Relaxed structures from a DFT study of Ta at the Σ5 (210)[001] symmetric tilt grain boundary in bcc Mo

They can include metastable forms and reference structures, such as a clean host or a free molecule. Learned potentials proposed many of the starting structures, and made any amorphous part.

A slab (146 Mo and 1 Ta atoms), relaxed in r2SCAN with the first 21 atoms held:
147
Lattice="12.6031 0 0 0 7.0453 0 0 0 38.36" pbc="T T F"
Mo 2.376 6.385 17.696
Mo 5.518 6.445 17.735
Mo 8.611 6.407 17.716
Mo 11.773 6.369 17.674
Mo 0.765 4.234 18.107
Mo 3.894 4.19 18.112
Mo 7.087 4.167 18.13
Mo 10.257 4.192 18.113
Mo 11.947 1.785 18.876
Mo 1.913 1.766 19.008
Mo 9.458 1.677 19.153
Mo 4.397 1.759 19.28
Mo 6.964 1.787 19.431
Mo 2.398 4.194 20.187
Mo 5.528 4.236 20.19
Mo 8.638 4.195 20.188
Mo 11.805 4.174 20.171
Mo 0.776 6.447 20.563
Mo 3.915 6.391 20.597
Mo 7.118 6.372 20.633
Mo 10.282 6.41 20.575
Mo 5.47 4.752 6.433
Ta 2.416 4.993 6.428
Mo 8.596 4.899 6.501
Mo 3.939 2.869 7.024
Mo 7.062 2.896 7.019
Mo 0.803 2.852 7.1
Mo 10.17 2.87 7.104
Mo 2.318 0.786 7.68
Mo 5.5 0.792 7.726
Mo 8.672 0.813 7.698
Mo 11.804 0.797 7.724
Mo 7.083 5.659 8.334
Mo 10.22 5.699 8.347
Mo 0.765 5.71 8.373
Mo 3.934 5.665 8.364
Mo 2.341 3.543 9.075
Mo 5.501 3.538 9.116
Mo 8.648 3.536 9.109
Mo 11.794 3.576 9.051
Mo 0.757 1.439 9.77
Mo 3.92 1.418 9.768
Mo 7.071 1.415 9.764
Mo 10.229 1.433 9.771
Mo 2.334 6.362 10.478
Mo 5.494 6.354 10.528
Mo 8.654 6.355 10.474
Mo 11.796 6.353 10.472
Mo 0.763 4.259 11.181
Mo 3.921 4.256 11.203
Mo 7.069 4.256 11.208
Mo 10.223 4.257 11.182
Mo 2.351 2.132 11.893
Mo 5.495 2.14 11.909
Mo 8.639 2.128 11.903
Mo 11.794 2.138 11.881
Mo 0.769 0.031 12.577
Mo 3.928 0.032 12.605
Mo 7.064 0.032 12.619
Mo 10.213 0.029 12.588
Mo 2.349 4.969 13.306
Mo 5.496 4.952 13.338
Mo 8.639 4.963 13.317
Mo 11.794 4.967 13.305
Mo 0.768 2.866 13.959
Mo 3.921 2.858 14.002
Mo 7.067 2.857 14.023
Mo 10.214 2.863 13.976
Mo 2.35 0.716 14.716
Mo 5.497 0.714 14.733
Mo 8.632 0.713 14.729
Mo 11.791 0.718 14.697
Mo 0.769 5.679 15.413
Mo 3.924 5.684 15.44
Mo 10.213 5.681 15.426
Mo 7.067 5.69 15.468
Mo 5.489 3.545 16.116
Mo 2.324 3.557 16.085
Mo 8.66 3.553 16.102
Mo 11.807 3.552 16.073
Mo 0.763 1.408 16.667
Mo 10.239 1.416 16.697
Mo 3.875 1.421 16.77
Mo 7.085 1.436 16.862
Mo 11.806 1.437 21.444
Mo 2.417 1.424 21.524
Mo 5.528 1.411 21.633
Mo 8.655 1.416 21.605
Mo 0.802 3.545 22.181
Mo 3.967 3.559 22.213
Mo 7.088 3.552 22.227
Mo 10.234 3.554 22.195
Mo 11.829 5.69 22.835
Mo 2.368 5.685 22.859
Mo 5.521 5.679 22.887
Mo 8.68 5.681 22.877
Mo 0.795 0.714 23.564
Mo 3.939 0.715 23.582
Mo 7.102 0.717 23.604
Mo 10.263 0.713 23.569
Mo 2.37 2.859 24.297
Mo 5.522 2.867 24.341
Mo 8.68 2.863 24.326
Mo 11.828 2.858 24.279
Mo 0.795 4.951 24.959
Mo 3.942 4.968 24.992
Mo 7.101 4.966 24.993
Mo 10.257 4.963 24.981
Mo 2.364 0.033 25.695
Mo 5.521 0.03 25.722
Mo 8.683 0.029 25.715
Mo 11.832 0.033 25.681
Mo 0.796 2.139 26.387
Mo 3.942 2.128 26.401
Mo 7.101 2.136 26.417
Mo 10.257 2.127 26.395
Mo 2.371 4.259 27.1
Mo 5.529 4.259 27.125
Mo 8.672 4.258 27.118
Mo 11.826 4.258 27.092
Mo 0.796 6.353 27.771
Mo 3.958 6.357 27.829
Mo 7.101 6.351 27.824
Mo 10.241 6.355 27.822
Mo 2.376 1.414 28.537
Mo 5.535 1.431 28.535
Mo 8.666 1.43 28.53
Mo 11.822 1.413 28.531
Mo 0.798 3.538 29.183
Mo 3.951 3.532 29.197
Mo 10.248 3.532 29.192
Mo 7.1 3.575 29.246
Mo 2.379 5.662 29.972
Mo 5.527 5.705 29.957
Mo 8.673 5.704 29.953
Mo 11.82 5.66 29.968
Mo 0.798 0.777 30.572
Mo 3.968 0.811 30.61
Mo 7.1 0.773 30.574
Mo 10.231 0.81 30.605
Mo 5.474 2.88 31.192
Mo 8.726 2.878 31.19
Mo 2.351 2.89 31.273
Mo 11.846 2.888 31.269
Mo 3.909 4.898 31.801
Mo 10.29 4.9 31.797
Mo 0.795 4.782 31.854

A slab (145 Mo and 1 Ta atoms), relaxed in r2SCAN with the first 21 atoms held:
146
Lattice="12.6031 0 0 0 7.0453 0 0 0 38.36" pbc="T T F"
Mo 2.376 6.385 17.696
Mo 5.518 6.445 17.735
Mo 8.611 6.407 17.716
Mo 11.773 6.369 17.674
Mo 0.765 4.234 18.107
Mo 3.894 4.19 18.112
Mo 7.087 4.167 18.13
Mo 10.257 4.192 18.113
Mo 11.947 1.785 18.876
Mo 1.913 1.766 19.008
Mo 9.458 1.677 19.153
Mo 4.397 1.759 19.28
Mo 6.964 1.787 19.431
Mo 2.398 4.194 20.187
Mo 5.528 4.236 20.19
Mo 8.638 4.195 20.188
Mo 11.805 4.174 20.171
Mo 0.776 6.447 20.563
Mo 3.915 6.391 20.597
Mo 7.118 6.372 20.633
Mo 10.282 6.41 20.575
Mo 5.482 4.866 6.501
Mo 8.651 4.864 6.497
Mo 0.769 2.696 7.139
Mo 3.973 2.868 7.113
Mo 7.068 2.873 7.06
Mo 10.163 2.871 7.109
Mo 2.329 0.795 7.703
Mo 5.487 0.789 7.721
Mo 8.651 0.788 7.716
Mo 11.81 0.796 7.7
Mo 7.068 5.641 8.32
Mo 3.934 5.66 8.335
Mo 10.203 5.662 8.33
Mo 0.768 5.752 8.42
Mo 2.341 3.555 9.048
Mo 11.797 3.557 9.044
Mo 5.494 3.533 9.12
Mo 8.642 3.533 9.116
Mo 0.768 1.43 9.794
Mo 3.905 1.419 9.778
Mo 7.068 1.401 9.782
Mo 10.232 1.419 9.771
Mo 2.332 6.352 10.46
Mo 5.48 6.352 10.503
Mo 8.656 6.352 10.497
Mo 11.807 6.352 10.455
Mo 0.768 4.243 11.177
Mo 3.912 4.25 11.189
Mo 7.067 4.253 11.216
Mo 10.225 4.251 11.18
Mo 2.347 2.131 11.891
Mo 5.498 2.131 11.915
Mo 8.637 2.13 11.91
Mo 11.792 2.13 11.886
Mo 0.771 0.019 12.575
Mo 3.927 0.023 12.603
Mo 7.066 0.029 12.628
Mo 10.209 0.022 12.59
Mo 2.347 4.966 13.306
Mo 5.496 4.956 13.329
Mo 8.638 4.957 13.322
Mo 11.793 4.966 13.296
Mo 0.768 2.858 13.96
Mo 3.921 2.856 13.999
Mo 7.067 2.852 14.026
Mo 10.214 2.858 13.978
Mo 2.351 0.714 14.714
Mo 5.496 0.712 14.736
Mo 8.633 0.709 14.724
Mo 11.792 0.714 14.699
Mo 0.769 5.676 15.411
Mo 3.924 5.682 15.441
Mo 10.214 5.676 15.427
Mo 7.066 5.686 15.47
Mo 5.486 3.546 16.111
Mo 8.66 3.547 16.102
Mo 2.324 3.556 16.085
Mo 11.808 3.551 16.071
Mo 0.764 1.407 16.666
Mo 10.239 1.412 16.7
Mo 3.875 1.421 16.77
Mo 7.082 1.433 16.865
Mo 11.808 1.438 21.44
Mo 2.418 1.425 21.524
Mo 5.529 1.412 21.633
Mo 8.658 1.417 21.603
Mo 0.802 3.545 22.182
Mo 3.968 3.56 22.214
Mo 7.089 3.553 22.227
Mo 10.235 3.557 22.198
Mo 11.83 5.693 22.831
Mo 2.369 5.685 22.858
Mo 5.523 5.68 22.886
Mo 8.682 5.684 22.873
Mo 0.797 0.716 23.567
Mo 3.941 0.716 23.583
Mo 7.102 0.72 23.607
Mo 10.264 0.715 23.569
Mo 2.373 2.86 24.298
Mo 5.524 2.868 24.342
Mo 8.682 2.866 24.322
Mo 11.831 2.861 24.275
Mo 0.797 4.952 24.961
Mo 3.944 4.97 24.995
Mo 7.102 4.967 24.993
Mo 10.258 4.967 24.982
Mo 2.365 0.034 25.692
Mo 5.523 0.03 25.719
Mo 8.684 0.032 25.712
Mo 11.834 0.036 25.678
Mo 0.802 2.141 26.393
Mo 3.943 2.131 26.398
Mo 7.098 2.141 26.423
Mo 10.258 2.131 26.396
Mo 2.376 4.262 27.097
Mo 5.53 4.262 27.119
Mo 8.673 4.262 27.115
Mo 11.828 4.26 27.09
Mo 0.795 6.356 27.77
Mo 3.961 6.365 27.845
Mo 7.106 6.354 27.818
Mo 10.243 6.361 27.819
Mo 2.373 1.42 28.53
Mo 5.543 1.438 28.53
Mo 8.675 1.438 28.527
Mo 11.821 1.417 28.529
Mo 0.799 3.544 29.184
Mo 3.959 3.514 29.208
Mo 10.249 3.544 29.19
Mo 7.102 3.585 29.247
Mo 5.547 5.694 29.948
Mo 8.683 5.708 29.947
Mo 2.374 5.652 29.951
Mo 11.823 5.665 29.963
Mo 0.808 0.786 30.578
Mo 7.084 0.8 30.567
Mo 10.23 0.817 30.597
Ta 3.95 0.763 30.72
Mo 5.514 2.911 31.22
Mo 8.73 2.884 31.195
Mo 2.333 2.91 31.29
Mo 11.841 2.9 31.272
Mo 3.916 4.896 31.799
Mo 10.293 4.901 31.797
Mo 0.779 4.804 31.852

A slab (145 Mo and 1 Ta atoms), relaxed in r2SCAN with the first 21 atoms held:
146
Lattice="12.6031 0 0 0 7.0453 0 0 0 38.36" pbc="T T F"
Mo 2.376 6.385 17.696
Mo 5.518 6.445 17.735
Mo 8.611 6.407 17.716
Mo 11.773 6.369 17.674
Mo 0.765 4.234 18.107
Mo 3.894 4.19 18.112
Mo 7.087 4.167 18.13
Mo 10.257 4.192 18.113
Mo 11.947 1.785 18.876
Mo 1.913 1.766 19.008
Mo 9.458 1.677 19.153
Mo 4.397 1.759 19.28
Mo 6.964 1.787 19.431
Mo 2.398 4.194 20.187
Mo 5.528 4.236 20.19
Mo 8.638 4.195 20.188
Mo 11.805 4.174 20.171
Mo 0.776 6.447 20.563
Mo 3.915 6.391 20.597
Mo 7.118 6.372 20.633
Mo 10.282 6.41 20.575
Mo 5.483 4.866 6.501
Mo 8.652 4.864 6.497
Mo 0.769 2.696 7.139
Mo 3.973 2.868 7.113
Mo 7.068 2.873 7.06
Mo 10.163 2.871 7.109
Mo 2.33 0.795 7.703
Mo 5.487 0.79 7.721
Mo 8.651 0.789 7.716
Mo 11.81 0.796 7.7
Mo 7.068 5.642 8.32
Mo 3.934 5.66 8.335
Mo 10.204 5.662 8.33
Mo 0.768 5.753 8.42
Mo 2.342 3.556 9.048
Mo 11.797 3.557 9.044
Mo 5.495 3.534 9.12
Mo 8.643 3.533 9.116
Mo 0.768 1.431 9.794
Mo 3.905 1.419 9.778
Mo 7.068 1.401 9.782
Mo 10.233 1.42 9.771
Mo 2.332 6.352 10.46
Mo 5.48 6.353 10.503
Mo 8.657 6.353 10.497
Mo 11.807 6.353 10.455
Mo 0.768 4.243 11.177
Mo 3.913 4.251 11.189
Mo 7.068 4.253 11.216
Mo 10.225 4.252 11.18
Mo 2.347 2.131 11.891
Mo 5.498 2.131 11.915
Mo 8.637 2.13 11.91
Mo 11.793 2.13 11.886
Mo 0.771 0.02 12.575
Mo 3.927 0.023 12.604
Mo 7.066 0.029 12.628
Mo 10.209 0.022 12.59
Mo 2.347 4.966 13.306
Mo 5.497 4.956 13.329
Mo 8.638 4.957 13.322
Mo 11.793 4.966 13.296
Mo 0.768 2.859 13.96
Mo 3.921 2.857 13.999
Mo 7.067 2.852 14.026
Mo 10.215 2.858 13.978
Mo 2.351 0.714 14.714
Mo 5.496 0.712 14.736
Mo 8.633 0.709 14.724
Mo 11.793 0.714 14.699
Mo 0.769 5.676 15.411
Mo 3.924 5.682 15.441
Mo 10.214 5.676 15.427
Mo 7.066 5.686 15.47
Mo 5.486 3.546 16.111
Mo 8.66 3.548 16.102
Mo 2.324 3.556 16.085
Mo 11.808 3.551 16.071
Mo 0.764 1.407 16.666
Mo 10.239 1.412 16.7
Mo 3.874 1.421 16.77
Mo 7.082 1.433 16.865
Mo 11.808 1.438 21.439
Mo 2.417 1.425 21.52
Mo 5.528 1.411 21.633
Mo 8.657 1.416 21.606
Mo 0.802 3.547 22.182
Mo 3.967 3.559 22.213
Mo 7.088 3.552 22.228
Mo 10.235 3.554 22.197
Mo 11.829 5.692 22.832
Mo 2.367 5.688 22.856
Mo 5.521 5.679 22.887
Mo 8.68 5.68 22.876
Mo 0.795 0.717 23.563
Mo 3.94 0.717 23.585
Mo 7.101 0.718 23.604
Mo 10.261 0.714 23.573
Mo 2.369 2.86 24.292
Mo 5.523 2.866 24.341
Mo 8.678 2.862 24.327
Mo 11.828 2.859 24.274
Mo 0.795 4.955 24.958
Mo 3.943 4.968 24.994
Mo 7.101 4.968 24.997
Mo 10.255 4.963 24.983
Mo 2.364 0.034 25.692
Mo 5.522 0.032 25.721
Mo 8.681 0.03 25.714
Mo 11.831 0.034 25.678
Mo 0.796 2.143 26.388
Mo 3.944 2.131 26.407
Mo 7.101 2.14 26.417
Mo 10.253 2.13 26.401
Mo 2.372 4.26 27.097
Mo 5.53 4.261 27.117
Mo 8.67 4.26 27.11
Mo 11.824 4.259 27.09
Mo 0.796 6.359 27.767
Mo 3.953 6.361 27.825
Mo 7.1 6.361 27.846
Mo 10.244 6.359 27.817
Mo 2.369 1.414 28.533
Mo 5.525 1.441 28.533
Mo 8.675 1.44 28.527
Mo 11.828 1.413 28.527
Mo 0.797 3.546 29.179
Mo 3.948 3.542 29.198
Mo 10.249 3.542 29.193
Mo 7.099 3.555 29.256
Mo 5.505 5.681 29.934
Mo 8.693 5.681 29.93
Mo 2.37 5.667 29.967
Mo 11.827 5.665 29.962
Mo 0.797 0.784 30.571
Mo 3.981 0.817 30.614
Mo 10.216 0.816 30.608
Ta 7.099 0.765 30.691
Mo 5.465 2.903 31.219
Mo 8.734 2.902 31.216
Mo 2.348 2.892 31.266
Mo 11.848 2.889 31.263
Mo 3.883 4.926 31.799
Mo 10.314 4.928 31.794
Mo 0.794 4.78 31.858

A slab (145 Mo and 1 Ta atoms), relaxed in r2SCAN with the first 21 atoms held:
146
Lattice="12.6031 0 0 0 7.0453 0 0 0 38.36" pbc="T T F"
Mo 2.376 6.385 17.696
Mo 5.518 6.445 17.735
Mo 8.611 6.407 17.716
Mo 11.773 6.369 17.674
Mo 0.765 4.234 18.107
Mo 3.894 4.19 18.112
Mo 7.087 4.167 18.13
Mo 10.257 4.192 18.113
Mo 11.947 1.785 18.876
Mo 1.913 1.766 19.008
Mo 9.458 1.677 19.153
Mo 4.397 1.759 19.28
Mo 6.964 1.787 19.431
Mo 2.398 4.194 20.187
Mo 5.528 4.236 20.19
Mo 8.638 4.195 20.188
Mo 11.805 4.174 20.171
Mo 0.776 6.447 20.563
Mo 3.915 6.391 20.597
Mo 7.118 6.372 20.633
Mo 10.282 6.41 20.575
Mo 5.476 4.857 6.499
Mo 8.655 4.855 6.496
Ta 0.768 2.809 7.092
Mo 3.969 2.847 7.115
Mo 10.164 2.85 7.112
Mo 7.066 2.865 7.057
Mo 2.35 0.76 7.709
Mo 5.5 0.784 7.71
Mo 8.634 0.783 7.705
Mo 11.786 0.761 7.706
Mo 7.067 5.636 8.317
Mo 3.93 5.666 8.323
Mo 10.205 5.668 8.318
Mo 0.766 5.735 8.405
Mo 5.499 3.519 9.121
Mo 8.636 3.519 9.117
Mo 2.35 3.552 9.07
Mo 11.786 3.554 9.066
Mo 0.767 1.431 9.77
Mo 3.903 1.406 9.778
Mo 7.067 1.395 9.783
Mo 10.232 1.407 9.771
Mo 2.331 6.348 10.466
Mo 5.478 6.344 10.498
Mo 8.656 6.343 10.492
Mo 11.806 6.348 10.461
Mo 0.767 4.241 11.181
Mo 3.909 4.245 11.185
Mo 7.066 4.245 11.212
Mo 10.226 4.246 11.176
Mo 2.347 2.122 11.894
Mo 5.497 2.121 11.917
Mo 8.636 2.12 11.912
Mo 11.791 2.121 11.888
Mo 0.77 0.017 12.571
Mo 3.925 0.017 12.601
Mo 7.065 0.023 12.624
Mo 10.209 0.016 12.588
Mo 5.495 4.949 13.331
Mo 2.346 4.959 13.306
Mo 8.637 4.95 13.324
Mo 11.793 4.959 13.296
Mo 7.066 2.846 14.024
Mo 0.768 2.854 13.959
Mo 3.92 2.851 13.996
Mo 10.215 2.853 13.975
Mo 2.351 0.709 14.715
Mo 5.496 0.707 14.738
Mo 8.632 0.704 14.726
Mo 11.792 0.708 14.7
Mo 0.769 5.673 15.41
Mo 3.924 5.678 15.439
Mo 10.213 5.672 15.425
Mo 7.065 5.681 15.468
Mo 5.486 3.541 16.114
Mo 8.659 3.543 16.105
Mo 11.808 3.548 16.072
Mo 2.324 3.552 16.086
Mo 0.764 1.405 16.667
Mo 10.239 1.41 16.699
Mo 3.875 1.42 16.769
Mo 7.082 1.429 16.861
Mo 11.808 1.436 21.444
Mo 2.417 1.423 21.524
Mo 5.529 1.411 21.633
Mo 8.655 1.416 21.605
Mo 0.802 3.544 22.18
Mo 3.968 3.558 22.212
Mo 7.088 3.551 22.226
Mo 10.234 3.553 22.196
Mo 11.829 5.689 22.836
Mo 2.368 5.684 22.859
Mo 5.521 5.679 22.888
Mo 8.68 5.68 22.877
Mo 0.795 0.713 23.564
Mo 3.939 0.714 23.582
Mo 7.102 0.716 23.604
Mo 10.263 0.712 23.569
Mo 2.37 2.858 24.297
Mo 5.523 2.865 24.341
Mo 8.68 2.861 24.327
Mo 11.828 2.856 24.279
Mo 0.795 4.95 24.959
Mo 3.942 4.966 24.992
Mo 7.101 4.965 24.993
Mo 10.257 4.961 24.981
Mo 2.364 0.032 25.695
Mo 5.521 0.029 25.722
Mo 8.683 0.027 25.715
Mo 11.832 0.032 25.681
Mo 0.797 2.138 26.387
Mo 3.942 2.127 26.401
Mo 7.101 2.135 26.417
Mo 10.257 2.126 26.395
Mo 2.371 4.257 27.1
Mo 5.529 4.258 27.125
Mo 8.672 4.256 27.118
Mo 11.826 4.256 27.092
Mo 7.101 6.349 27.824
Mo 0.796 6.351 27.771
Mo 3.958 6.355 27.829
Mo 10.242 6.354 27.822
Mo 2.376 1.412 28.536
Mo 5.536 1.429 28.535
Mo 8.666 1.428 28.53
Mo 11.823 1.411 28.531
Mo 0.798 3.536 29.183
Mo 3.951 3.53 29.197
Mo 10.248 3.53 29.192
Mo 7.1 3.573 29.246
Mo 2.379 5.66 29.972
Mo 5.527 5.703 29.957
Mo 8.673 5.702 29.953
Mo 11.821 5.658 29.968
Mo 0.798 0.774 30.572
Mo 3.968 0.808 30.61
Mo 7.1 0.771 30.575
Mo 10.231 0.807 30.605
Mo 5.474 2.877 31.192
Mo 8.727 2.876 31.19
Mo 2.352 2.888 31.272
Mo 11.847 2.885 31.269
Mo 3.91 4.896 31.801
Mo 10.29 4.897 31.797
Mo 0.795 4.78 31.854

A slab (145 Mo and 1 Ta atoms), relaxed in r2SCAN with the first 21 atoms held:
146
Lattice="12.6031 0 0 0 7.0453 0 0 0 38.36" pbc="T T F"
Mo 2.376 6.385 17.696
Mo 5.518 6.445 17.735
Mo 8.611 6.407 17.716
Mo 11.773 6.369 17.674
Mo 0.765 4.234 18.107
Mo 3.894 4.19 18.112
Mo 7.087 4.167 18.13
Mo 10.257 4.192 18.113
Mo 11.947 1.785 18.876
Mo 1.913 1.766 19.008
Mo 9.458 1.677 19.153
Mo 4.397 1.759 19.28
Mo 6.964 1.787 19.431
Mo 2.398 4.194 20.187
Mo 5.528 4.236 20.19
Mo 8.638 4.195 20.188
Mo 11.805 4.174 20.171
Mo 0.776 6.447 20.563
Mo 3.915 6.391 20.597
Mo 7.118 6.372 20.633
Mo 10.282 6.41 20.575
Mo 5.486 4.882 6.5
Mo 8.649 4.88 6.497
Mo 0.77 2.705 7.143
Mo 3.982 2.878 7.112
Mo 7.069 2.876 7.06
Mo 10.157 2.881 7.108
Mo 2.356 0.809 7.678
Mo 5.499 0.799 7.717
Mo 8.64 0.797 7.713
Mo 11.786 0.811 7.675
Mo 7.069 5.647 8.323
Ta 0.769 5.702 8.293
Mo 3.929 5.671 8.336
Mo 10.209 5.672 8.332
Mo 2.354 3.54 9.065
Mo 5.497 3.537 9.119
Mo 8.641 3.536 9.115
Mo 11.785 3.541 9.061
Mo 0.769 1.404 9.787
Mo 3.906 1.424 9.777
Mo 7.069 1.407 9.782
Mo 10.233 1.424 9.771
Mo 2.343 6.357 10.468
Mo 5.487 6.354 10.503
Mo 8.651 6.354 10.498
Mo 11.797 6.358 10.463
Mo 0.768 4.247 11.159
Mo 3.917 4.25 11.193
Mo 7.068 4.255 11.216
Mo 10.222 4.251 11.183
Mo 2.345 2.132 11.894
Mo 5.497 2.131 11.915
Mo 8.639 2.13 11.911
Mo 11.795 2.131 11.889
Mo 0.771 0.018 12.576
Mo 3.922 0.023 12.597
Mo 7.066 0.029 12.626
Mo 10.215 0.022 12.584
Mo 2.348 4.963 13.307
Mo 5.497 4.955 13.33
Mo 8.639 4.956 13.323
Mo 11.794 4.963 13.297
Mo 0.769 2.858 13.956
Mo 3.921 2.854 13.996
Mo 7.068 2.853 14.025
Mo 10.216 2.856 13.976
Mo 2.351 0.712 14.712
Mo 5.497 0.712 14.739
Mo 8.634 0.709 14.727
Mo 11.793 0.712 14.698
Mo 0.769 5.675 15.409
Mo 3.923 5.681 15.436
Mo 10.216 5.675 15.422
Mo 7.066 5.685 15.468
Mo 5.486 3.546 16.114
Mo 8.66 3.548 16.105
Mo 2.325 3.554 16.086
Mo 11.808 3.55 16.072
Mo 0.764 1.407 16.665
Mo 10.239 1.411 16.699
Mo 3.876 1.42 16.769
Mo 7.083 1.433 16.861
Mo 11.808 1.437 21.444
Mo 2.418 1.425 21.524
Mo 5.529 1.412 21.633
Mo 8.655 1.417 21.606
Mo 0.802 3.546 22.18
Mo 3.968 3.56 22.212
Mo 7.088 3.553 22.226
Mo 10.234 3.555 22.196
Mo 11.829 5.69 22.836
Mo 2.368 5.686 22.859
Mo 5.522 5.681 22.888
Mo 8.68 5.682 22.877
Mo 0.795 0.715 23.564
Mo 3.939 0.716 23.582
Mo 7.102 0.718 23.604
Mo 10.263 0.714 23.569
Mo 2.37 2.86 24.297
Mo 5.523 2.868 24.341
Mo 8.68 2.864 24.327
Mo 11.829 2.859 24.279
Mo 0.795 4.953 24.959
Mo 3.942 4.969 24.992
Mo 7.101 4.967 24.993
Mo 10.258 4.964 24.981
Mo 2.364 0.035 25.695
Mo 5.522 0.032 25.722
Mo 8.683 0.03 25.715
Mo 11.832 0.035 25.681
Mo 0.797 2.141 26.387
Mo 3.942 2.13 26.401
Mo 7.102 2.138 26.417
Mo 10.257 2.129 26.395
Mo 2.372 4.261 27.1
Mo 5.53 4.261 27.125
Mo 8.672 4.26 27.118
Mo 11.826 4.259 27.092
Mo 0.796 6.355 27.771
Mo 3.958 6.359 27.829
Mo 7.101 6.353 27.824
Mo 10.242 6.357 27.822
Mo 2.376 1.416 28.537
Mo 5.536 1.433 28.535
Mo 8.666 1.432 28.53
Mo 11.823 1.415 28.531
Mo 0.798 3.54 29.183
Mo 3.951 3.534 29.198
Mo 10.249 3.534 29.192
Mo 7.1 3.576 29.246
Mo 2.379 5.664 29.972
Mo 5.527 5.707 29.958
Mo 8.674 5.706 29.953
Mo 11.82 5.662 29.968
Mo 0.798 0.779 30.572
Mo 3.968 0.812 30.61
Mo 7.1 0.775 30.575
Mo 10.232 0.812 30.605
Mo 5.474 2.882 31.192
Mo 8.727 2.881 31.19
Mo 2.352 2.893 31.272
Mo 11.847 2.89 31.269
Mo 3.91 4.901 31.801
Mo 10.291 4.902 31.797
Mo 0.796 4.785 31.854
